Relaxed surfaces of Zn4OS3 (P-43m)

Miller indices refer to the conventional cell with roughly a = 5.2 Å. A slab's termination, or an adsorbate's site, needn't be the most stable one. Unless it was free, the lattice is the bulk crystal's, which may come from another functional.

A (110) slab (3 O, 9 S and 12 Zn atoms), relaxed in r2SCAN with the first 8 atoms held:
24
Lattice="5.1779 0 0 0 7.3226 0 0 0 23.2566" pbc="T T F"
Zn 1.179 3.661 10.631
S 2.589 1.831 10.795
S 2.589 5.492 10.795
Zn 1.179 0 10.958
O 0 0 12.625
Zn 3.999 1.667 12.625
S 0 3.661 12.625
Zn 3.999 5.655 12.625
S 2.648 1.945 6.951
S 2.648 5.378 6.951
Zn 1.749 0 7.546
Zn 1.372 3.661 7.661
Zn 3.953 2.01 8.86
Zn 3.953 5.312 8.86
S 5.159 0 8.976
O 5.149 3.661 9.003
Zn 1.105 0 14.36
S 2.598 1.778 14.492
S 2.598 5.545 14.492
Zn 1.297 3.661 14.557
Zn 4.352 1.945 15.961
O 5.125 3.661 15.98
Zn 4.352 5.378 15.961
S 0.158 0 16.508

A (110) slab (3 O, 9 S and 12 Zn atoms), relaxed in r2SCAN:
24
Lattice="5.1779 0 0 0 7.3226 0 0 0 24.924" pbc="T T F"
S 3.233 3.505 7.042
Zn 1.343 3.506 7.956
S 5.075 7.168 8.564
Zn 3.962 1.886 8.736
Zn 3.962 5.127 8.736
O 0.024 3.506 9.186
S 2.496 1.608 10.578
S 2.496 5.406 10.578
Zn 0.924 7.168 10.65
Zn 1.245 3.507 10.791
Zn 3.861 1.431 12.462
S 4.941 3.507 12.462
Zn 3.861 5.583 12.462
O 5.082 7.168 12.462
Zn 1.245 3.507 14.133
S 2.496 1.608 14.346
S 2.496 5.406 14.346
Zn 0.924 7.168 14.274
O 0.024 3.506 15.738
Zn 3.962 1.886 16.188
Zn 3.962 5.127 16.188
S 5.075 7.168 16.36
Zn 1.343 3.506 16.968
S 3.233 3.505 17.882

A (331) slab (9 O, 27 S and 36 Zn atoms), relaxed in r2SCAN with the first 24 atoms held:
72
Lattice="7.3226 0 0 3.6613 15.9593 0 0 0 23.9255" pbc="T T F"
Zn 7.323 15.884 10.534
Zn 1.994 8.092 10.746
Zn 5.329 8.092 10.746
Zn 3.661 15.809 10.852
S 1.831 1.26 11.016
S 5.492 1.26 11.016
O 3.661 9.24 11.016
S 7.323 9.24 11.016
Zn 3.661 4.965 11.722
Zn 5.329 13.132 11.933
Zn 9.317 13.132 11.933
Zn 7.323 4.89 12.039
S 1.831 6.3 12.204
S 5.492 6.3 12.204
O 3.661 14.279 12.204
S 7.323 14.279 12.204
Zn 3.661 10.005 12.909
Zn 1.667 2.212 13.121
Zn 5.655 2.212 13.121
Zn 7.323 9.93 13.227
S 3.661 3.36 13.392
O 7.323 3.36 13.392
S 5.492 11.34 13.392
S 9.153 11.34 13.392
S 1.958 2.291 7.222
S 5.365 2.291 7.222
S 3.661 10.314 7.259
Zn 5.603 9.262 7.544
Zn 9.042 9.262 7.544
Zn 3.661 0.908 7.649
Zn 7.323 1.345 7.583
O 7.323 9.958 7.703
S 1.91 7.135 8.442
S 5.412 7.135 8.442
S 3.661 15.18 8.407
O 7.323 15.134 8.555
Zn 5.652 14.137 8.705
Zn 8.993 14.137 8.705
Zn 3.661 5.761 8.852
Zn 7.323 6.116 8.939
Zn 2.022 2.986 9.474
Zn 5.301 2.986 9.474
Zn 7.323 10.898 9.461
Zn 3.661 10.687 9.638
S 5.461 12.191 9.735
S 9.184 12.191 9.735
O 3.661 4.131 9.783
S 7.323 4.106 9.82
Zn 3.661 14.944 14.276
S 1.813 0.386 14.544
S 5.509 0.386 14.544
Zn 1.661 7.193 14.5
Zn 5.662 7.193 14.5
S 3.661 8.381 14.498
O 7.323 8.372 14.476
Zn 7.323 14.945 14.575
Zn 7.323 4.157 15.472
O 7.323 13.304 15.486
Zn 3.661 4.323 15.701
Zn 5.66 12.353 15.737
Zn 8.985 12.353 15.737
S 3.661 13.475 15.941
S 1.754 5.513 15.956
S 5.568 5.513 15.956
Zn 7.323 9.447 16.135
Zn 3.661 9.797 16.316
Zn 1.946 1.81 16.384
Zn 5.377 1.81 16.384
O 3.661 2.539 16.535
S 5.602 10.471 17.11
S 9.043 10.471 17.11
S 7.323 2.543 17.179

A (221) slab (12 O, 36 S and 48 Zn atoms), relaxed in r2SCAN with the first 36 atoms held:
96
Lattice="11.5781 0 0 -4.6312 13.8937 0 0 0 24.2958" pbc="T T F"
S 0 1.93 10.422
S -1.158 5.403 10.422
S -2.316 8.877 10.422
S -3.473 12.35 10.422
Zn 7.681 0.458 10.892
Zn 6.42 4.242 10.892
Zn 5.365 7.405 10.892
Zn 4.104 11.189 10.892
S 8.105 2.702 11.285
O 6.947 6.175 11.285
S 5.789 9.648 11.285
O 4.631 13.122 11.285
Zn 2.843 4.807 11.524
Zn 0.527 11.754 11.524
Zn 3.897 1.299 11.832
Zn 1.582 8.246 11.832
S 5.789 0 12.148
S 4.631 3.473 12.148
S 3.473 6.947 12.148
S 2.316 10.42 12.148
Zn 0.734 2.002 12.618
Zn -0.527 5.785 12.618
Zn -1.582 8.949 12.618
Zn -2.843 12.732 12.618
O 2.316 0.772 13.011
S 1.158 4.245 13.011
O 0 7.719 13.011
S -1.158 11.192 13.011
Zn 7.474 6.351 13.25
Zn 5.159 13.298 13.25
Zn 8.529 2.843 13.558
Zn 6.213 9.79 13.558
S 10.42 1.544 13.874
S 9.262 5.017 13.874
S 8.105 8.491 13.874
S 6.947 11.964 13.874
S 1.517 4.365 7.159
S -0.799 11.312 7.159
S 8.236 6.606 7.701
S 5.92 13.553 7.701
Zn 8.878 1.144 7.886
Zn 7.79 4.413 7.884
Zn 6.563 8.091 7.886
Zn 5.474 11.36 7.884
O 8.995 2.999 8.126
O 6.68 9.946 8.126
Zn 3.488 5.022 8.245
Zn 1.172 11.969 8.245
S 6.878 0.215 8.596
S 5.632 3.956 8.591
S 4.562 7.162 8.596
S 3.316 10.903 8.591
Zn 5.287 1.764 8.816
Zn 2.971 8.711 8.816
Zn 1.675 2.866 9
Zn 0.743 5.659 8.999
Zn -0.641 9.813 9
Zn -1.573 12.606 8.999
S 3.27 1.09 9.479
S 0.954 8.037 9.479
O 2.306 4.629 9.794
O -0.01 11.576 9.794
Zn 9.832 3.277 9.877
Zn 7.516 10.224 9.877
Zn 8.531 6.703 10.032
Zn 6.216 13.65 10.032
Zn 6.233 0.167 14.402
Zn 5.166 3.558 14.432
Zn 3.918 7.114 14.402
Zn 2.85 10.505 14.432
O 6.804 2.288 14.535
O 4.488 9.235 14.535
Zn 3.128 1.048 14.782
Zn 0.813 7.995 14.782
S 5.875 5.83 14.908
S 3.559 12.777 14.908
Zn 1.722 4.388 15.3
Zn -0.593 11.334 15.3
S 3.465 2.997 15.83
S 2.224 6.59 15.82
S 1.149 9.944 15.83
S -0.092 13.537 15.82
Zn -1.233 5.193 15.986
Zn -3.548 12.14 15.986
Zn -0.502 2.063 16.207
Zn 7.533 2.153 16.182
O 0.037 3.856 16.159
Zn -2.818 9.01 16.207
Zn 5.217 9.1 16.182
O -2.279 10.803 16.159
Zn 7.246 6.762 16.515
Zn 4.93 13.709 16.515
S -2.139 6.892 17.105
S -4.455 13.839 17.105
S 8.992 1.789 17.639
S 6.677 8.736 17.639

A (100) slab (3 O, 9 S and 12 Zn atoms), relaxed in r2SCAN with the first 10 atoms held:
24
Lattice="5.1779 0 0 0 5.1779 0 0 0 29.4737" pbc="T T F"
Zn 3.999 1.179 12.148
Zn 1.179 3.999 12.148
O 0 0 13.327
S 2.589 2.589 13.327
Zn 1.179 1.179 14.506
Zn 3.999 3.999 14.506
S 2.589 0 15.916
S 0 2.589 15.916
Zn 3.999 1.179 17.326
Zn 1.179 3.999 17.326
S 2.709 2.469 7.834
Zn 1.215 3.963 7.877
O 0.024 5.154 8.447
Zn 1.233 1.289 9.327
Zn 3.889 3.945 9.327
S 2.575 0.017 10.744
S 5.161 2.603 10.744
O 5.168 0.01 18.476
S 2.601 2.577 18.535
Zn 1.133 1.152 19.701
Zn 4.026 4.045 19.701
S 0.179 2.764 21.14
S 2.414 4.999 21.14
Zn 3.699 1.478 21.406
